Relaxed surfaces of SnPt7Ag8 (R-3m)

Miller indices refer to the conventional cell with roughly a = 5.6 Å, c = 28.6 Å. A slab's termination, or an adsorbate's site, needn't be the most stable one. Unless it was free, the lattice is the bulk crystal's, which may come from another functional.

A (0001) slab (8 Ag, 7 Pt and 1 Sn atoms), relaxed in r2SCAN with the first 8 atoms held:
16
Lattice="5.6192 0 0 -2.8096 4.8664 0 0 0 21.5812" pbc="T T F"
Ag 0 0 5.984
Ag 2.81 0.001 5.983
Ag 1.406 2.433 5.983
Ag 4.213 2.433 5.983
Pt 1.405 0.811 8.343
Pt 4.214 0.811 8.343
Pt 0 3.244 8.343
Pt 2.81 3.244 8.343
Ag 0 1.619 10.704
Ag 2.81 1.622 10.699
Ag -1.408 4.057 10.704
Ag 1.408 4.057 10.704
Pt 2.81 0.001 13.032
Pt 1.406 2.433 13.032
Pt 4.214 2.433 13.032
Sn 0 0 13.385

A (0001) slab (8 Ag, 7 Pt and 1 Sn atoms), relaxed in r2SCAN with the first 8 atoms held:
16
Lattice="5.6192 0 0 -2.8096 4.8664 0 0 0 21.5812" pbc="T T F"
Sn 0 0 5.696
Pt -1.403 2.434 6.039
Pt 1.403 2.434 6.039
Pt 0 4.865 6.039
Ag 2.81 1.622 8.346
Ag 0 1.631 8.388
Ag -1.397 4.051 8.388
Ag 1.397 4.051 8.388
Pt 1.407 0.812 10.733
Pt 4.212 0.812 10.733
Pt 2.81 3.242 10.733
Pt 0 3.244 10.756
Ag 0 0 13.092
Ag 2.81 0.003 13.105
Ag 1.408 2.432 13.105
Ag 4.212 2.432 13.105

A (0001) slab with H2O added as an adsorbate (24 Ag, 2 H, 1 O, 21 Pt and 3 Sn atoms), relaxed in r2SCAN with the first 24 atoms held:
51
Lattice="0 9.7328 0 -8.4289 4.8664 0 0 0 21.5812" pbc="T T F"
Ag 0 0 5.984
Ag -4.213 2.433 5.983
Ag -1.406 2.433 5.983
Ag -5.619 4.868 5.983
Ag -2.81 4.866 5.984
Ag 0 4.868 5.983
Ag -7.023 7.299 5.983
Ag -4.216 7.299 5.983
Ag -1.404 7.299 5.983
Ag -5.619 9.733 5.984
Ag -2.81 9.734 5.983
Ag -7.025 12.165 5.983
Pt -1.405 0.811 8.343
Pt -5.619 3.244 8.343
Pt -2.81 3.244 8.343
Pt 0 3.244 8.343
Pt -7.024 5.677 8.343
Pt -4.214 5.677 8.343
Pt -1.405 5.677 8.343
Pt -5.619 8.111 8.343
Pt -2.81 8.111 8.343
Pt 0 8.111 8.343
Pt -7.024 10.544 8.343
Pt -4.214 10.544 8.343
Ag -2.809 1.622 10.706
Ag 0 1.626 10.703
Ag -7.024 4.055 10.704
Ag -4.212 4.055 10.71
Ag -1.407 4.058 10.709
Ag -5.62 6.488 10.706
Ag -2.813 6.485 10.706
Ag 0 6.487 10.702
Ag -7.022 8.925 10.709
Ag -4.217 8.921 10.71
Ag -1.405 8.921 10.704
Ag -5.616 11.351 10.706
Pt -1.404 2.431 13.043
Pt -5.629 4.866 13.046
Pt 0 4.871 13.046
Pt -7.025 7.297 13.043
Pt -4.214 7.294 13.046
Pt -1.399 7.299 13.042
Pt -2.8 9.732 13.046
Pt -7.03 12.166 13.042
Pt -4.215 12.161 13.046
Sn 0 0.01 13.384
Sn -2.811 4.864 13.378
Sn -5.617 9.73 13.378
H -0.765 8.625 15.825
O 0 9.218 15.792
H -7.664 13.492 15.825

A (0001) slab with H2O added as an adsorbate (24 Ag, 2 H, 1 O, 21 Pt and 3 Sn atoms), relaxed in r2SCAN with the first 24 atoms held:
51
Lattice="0 9.7328 0 -8.4289 4.8664 0 0 0 21.5812" pbc="T T F"
Sn 0 0 5.696
Sn -2.81 4.866 5.696
Sn -5.619 9.733 5.696
Pt -4.216 2.434 6.039
Pt -1.403 2.434 6.039
Pt -5.619 4.865 6.039
Pt 0 4.865 6.039
Pt -7.025 7.3 6.039
Pt -4.213 7.3 6.039
Pt -1.406 7.3 6.039
Pt -2.81 9.731 6.039
Pt -7.023 12.167 6.039
Ag -2.81 1.622 8.346
Ag -5.619 6.489 8.346
Ag 0 6.489 8.346
Ag 0 1.631 8.388
Ag -7.016 4.051 8.388
Ag -4.222 4.051 8.388
Ag -1.397 4.051 8.388
Ag -2.81 6.497 8.388
Ag -7.032 8.917 8.388
Ag -4.207 8.917 8.388
Ag -1.413 8.917 8.388
Ag -5.619 11.364 8.388
Pt -1.408 0.814 10.73
Pt -2.811 3.244 10.736
Pt -7.019 5.679 10.743
Pt -4.218 5.678 10.75
Pt -1.403 5.679 10.733
Pt -5.619 8.108 10.735
Pt -7.026 10.545 10.729
Pt -4.213 10.544 10.731
Pt -8.428 12.976 10.731
Pt -5.618 3.248 10.769
Pt -0.001 3.246 10.754
Pt -2.809 8.111 10.756
Ag -1.403 2.43 13.119
Ag -5.615 4.873 13.146
Ag -2.797 4.865 13.094
Ag -7.025 7.308 13.101
Ag -4.213 7.31 13.107
Ag -1.401 7.298 13.118
Ag -8.427 9.736 13.118
Ag -5.619 9.737 13.104
Ag -2.808 9.738 13.116
Ag -0.01 9.731 13.084
Ag -7.035 12.154 13.097
Ag -4.203 12.155 13.103
O -5.85 4.738 15.692
H -6.125 3.82 15.804
H -6.659 5.249 15.819

A (0001) slab with NH3 added as an adsorbate (24 Ag, 3 H, 1 N, 21 Pt and 3 Sn atoms), relaxed in r2SCAN with the first 24 atoms held:
52
Lattice="0 9.7328 0 -8.4289 4.8664 0 0 0 21.5812" pbc="T T F"
Ag 0 0 5.984
Ag -4.213 2.433 5.983
Ag -1.406 2.433 5.983
Ag -5.619 4.868 5.983
Ag -2.81 4.866 5.984
Ag 0 4.868 5.983
Ag -7.023 7.299 5.983
Ag -4.216 7.299 5.983
Ag -1.404 7.299 5.983
Ag -5.619 9.733 5.984
Ag -2.81 9.734 5.983
Ag -7.025 12.165 5.983
Pt -1.405 0.811 8.343
Pt -5.619 3.244 8.343
Pt -2.81 3.244 8.343
Pt 0 3.244 8.343
Pt -7.024 5.677 8.343
Pt -4.214 5.677 8.343
Pt -1.405 5.677 8.343
Pt -5.619 8.111 8.343
Pt -2.81 8.111 8.343
Pt 0 8.111 8.343
Pt -7.024 10.544 8.343
Pt -4.214 10.544 8.343
Ag -2.81 1.622 10.706
Ag 0 1.625 10.704
Ag -7.021 4.054 10.704
Ag -4.21 4.054 10.709
Ag -1.406 4.06 10.709
Ag -5.619 6.489 10.706
Ag -2.813 6.485 10.709
Ag 0 6.489 10.706
Ag -7.023 8.927 10.709
Ag -4.219 8.92 10.709
Ag -1.407 8.92 10.704
Ag -5.616 11.352 10.709
Pt -1.404 2.428 13.045
Pt -5.625 4.868 13.045
Pt -7.025 7.294 13.044
Pt -1.4 7.304 13.045
Pt -2.804 9.735 13.044
Pt -7.029 12.17 13.044
Pt -4.212 2.432 13.05
Pt 0 4.87 13.05
Pt -4.217 7.298 13.051
Sn 0 0 13.39
Sn -2.809 4.867 13.374
Sn -5.619 9.733 13.373
N -0.009 9.719 15.754
H -0.805 0.516 16.091
H -7.582 5.267 16.107
H -0.079 8.761 16.078

A (0001) slab with NH3 added as an adsorbate (24 Ag, 3 H, 1 N, 21 Pt and 3 Sn atoms), relaxed in r2SCAN with the first 24 atoms held:
52
Lattice="0 9.7328 0 -8.4289 4.8664 0 0 0 21.5812" pbc="T T F"
Sn 0 0 5.696
Sn -2.81 4.866 5.696
Sn -5.619 9.733 5.696
Pt -4.216 2.434 6.039
Pt -1.403 2.434 6.039
Pt -5.619 4.865 6.039
Pt 0 4.865 6.039
Pt -7.025 7.3 6.039
Pt -4.213 7.3 6.039
Pt -1.406 7.3 6.039
Pt -2.81 9.731 6.039
Pt -7.023 12.167 6.039
Ag -2.81 1.622 8.346
Ag -5.619 6.489 8.346
Ag 0 6.489 8.346
Ag 0 1.631 8.388
Ag -7.016 4.051 8.388
Ag -4.222 4.051 8.388
Ag -1.397 4.051 8.388
Ag -2.81 6.497 8.388
Ag -7.032 8.917 8.388
Ag -4.207 8.917 8.388
Ag -1.413 8.917 8.388
Ag -5.619 11.364 8.388
Pt -1.404 0.814 10.734
Pt -2.809 3.243 10.728
Pt -4.219 5.68 10.734
Pt -1.404 5.678 10.728
Pt 0.001 8.108 10.729
Pt -7.026 10.542 10.734
Pt -4.212 10.544 10.729
Pt -7.022 5.685 10.754
Pt -8.423 8.107 10.779
Pt -5.625 8.105 10.754
Pt -2.809 8.112 10.752
Pt -5.62 12.976 10.752
Ag -4.213 2.432 13.12
Ag -1.43 2.428 13.096
Ag -5.608 4.856 13.099
Ag -2.807 4.865 13.107
Ag -0.008 4.891 13.097
Ag -4.2 7.295 13.099
Ag -1.403 7.299 13.12
Ag -2.814 9.734 13.123
Ag -0.013 9.718 13.084
Ag -5.613 9.752 13.084
Ag -7.027 12.169 13.123
Ag -7.022 7.298 13.178
N -7.067 7.324 15.551
H -7.045 6.378 15.914
H -7.905 7.778 15.895
H -6.263 7.824 15.914

A (0001) slab (24 Ag, 21 Pt and 3 Sn atoms), relaxed in r2SCAN with the first 24 atoms held:
48
Lattice="0 9.7328 0 -8.4289 4.8664 0 0 0 21.5812" pbc="T T F"
Ag 0 0 5.984
Ag -4.213 2.433 5.983
Ag -1.406 2.433 5.983
Ag -5.619 4.868 5.983
Ag -2.81 4.866 5.984
Ag 0 4.868 5.983
Ag -7.023 7.299 5.983
Ag -4.216 7.299 5.983
Ag -1.404 7.299 5.983
Ag -5.619 9.733 5.984
Ag -2.81 9.734 5.983
Ag -7.025 12.165 5.983
Pt -1.405 0.811 8.343
Pt -5.619 3.244 8.343
Pt -2.81 3.244 8.343
Pt 0 3.244 8.343
Pt -7.024 5.677 8.343
Pt -4.214 5.677 8.343
Pt -1.405 5.677 8.343
Pt -5.619 8.111 8.343
Pt -2.81 8.111 8.343
Pt 0 8.111 8.343
Pt -7.024 10.544 8.343
Pt -4.214 10.544 8.343
Ag -2.809 1.622 10.704
Ag 0 1.621 10.707
Ag -7.025 4.056 10.707
Ag -4.212 4.056 10.708
Ag -1.407 4.057 10.708
Ag -5.619 6.488 10.704
Ag -2.81 6.486 10.708
Ag 0 6.489 10.703
Ag -7.022 8.923 10.708
Ag -4.217 8.923 10.708
Ag -1.404 8.922 10.707
Ag -5.619 11.352 10.708
Pt -4.214 2.433 13.039
Pt -1.407 2.433 13.041
Pt -5.619 4.869 13.042
Pt 0 4.867 13.039
Pt -7.022 7.299 13.041
Pt -4.215 7.299 13.039
Pt -1.403 7.298 13.041
Pt -2.81 9.735 13.041
Pt -7.026 12.165 13.041
Sn 0 0 13.382
Sn -2.809 4.867 13.379
Sn -5.619 9.733 13.379
